Relaxed structures: P63/mmc Hf2S(0001) on Fm-3m Au(111)

3 cells of Hf2S(0001) on 4 of Au(111), with [01-10] along [10-1]; the film is strained by −0.3% and −0.3% in the plane and +0.0% along its normal. The learned potential PET-MAD placed the film on the substrate, for up to three pairs of terminations. DFT then relaxed up to 6 Å on each side of the interface, with the rest of the substrate held and the rest of the film rigid, and the same atoms of each slab alone.

The interface (20 Au, 12 Hf and 6 S atoms), relaxed in r2SCAN+rVV10:
38
Lattice="5.8147 0 0 -2.9074 5.0357 0 0 0 35.84" pbc="T T F"
Au 0.001 1.676 6.97
Au 2.909 1.676 6.97
Au -1.452 4.194 6.97
Au 1.455 4.194 6.97
Au 1.454 2.514 9.398
Au 4.361 2.514 9.398
Au 0 5.032 9.398
Au 2.908 5.032 9.398
Au 1.454 0.839 11.769
Au 4.361 0.839 11.769
Au 0 3.357 11.769
Au 2.907 3.357 11.769
Au -0.034 1.632 14.088
Au 2.938 1.668 14.119
Au -1.449 4.2 14.183
Au 1.465 4.171 14.174
Au 1.374 2.287 16.413
Au 3.086 0.094 16.624
Au -1.35 2.607 16.646
Au 2.914 4.841 16.785
Hf 4.756 1.189 18.991
Hf 1.93 2.959 18.961
Hf -1.068 4.547 18.988
Hf 0.899 1.221 21.324
Hf 0.894 4.559 21.344
Hf 3.794 2.889 21.353
S 2.827 1.207 23.1
S -0.077 2.886 23.101
S 2.831 4.574 23.1
Hf 0.89 1.21 24.862
Hf 3.798 2.889 24.862
Hf 0.89 4.567 24.862
Hf 4.766 1.207 27.271
Hf 1.858 2.885 27.271
Hf -1.049 4.564 27.271
S 2.825 1.208 28.812
S -0.083 2.886 28.812
S 2.825 4.565 28.812

The strained slab of P63/mmc Hf2S(0001) alone (12 Hf and 6 S atoms), relaxed in r2SCAN+rVV10:
18
Lattice="5.8147 0 0 -2.9074 5.0357 0 0 0 23.04" pbc="T T F"
Hf 4.701 1.168 6.613
Hf 1.794 2.846 6.613
Hf -1.114 4.525 6.613
Hf 0.824 1.167 8.937
Hf 3.731 2.846 8.937
Hf 0.824 4.524 8.937
S 2.762 1.168 10.711
S -0.145 2.846 10.711
S 2.762 4.525 10.711
Hf 0.823 1.167 12.476
Hf 3.731 2.846 12.476
Hf 0.823 4.525 12.476
Hf 4.699 1.164 14.886
Hf 1.791 2.843 14.886
Hf -1.116 4.521 14.886
S 2.758 1.165 16.426
S -0.149 2.844 16.426
S 2.758 4.522 16.426
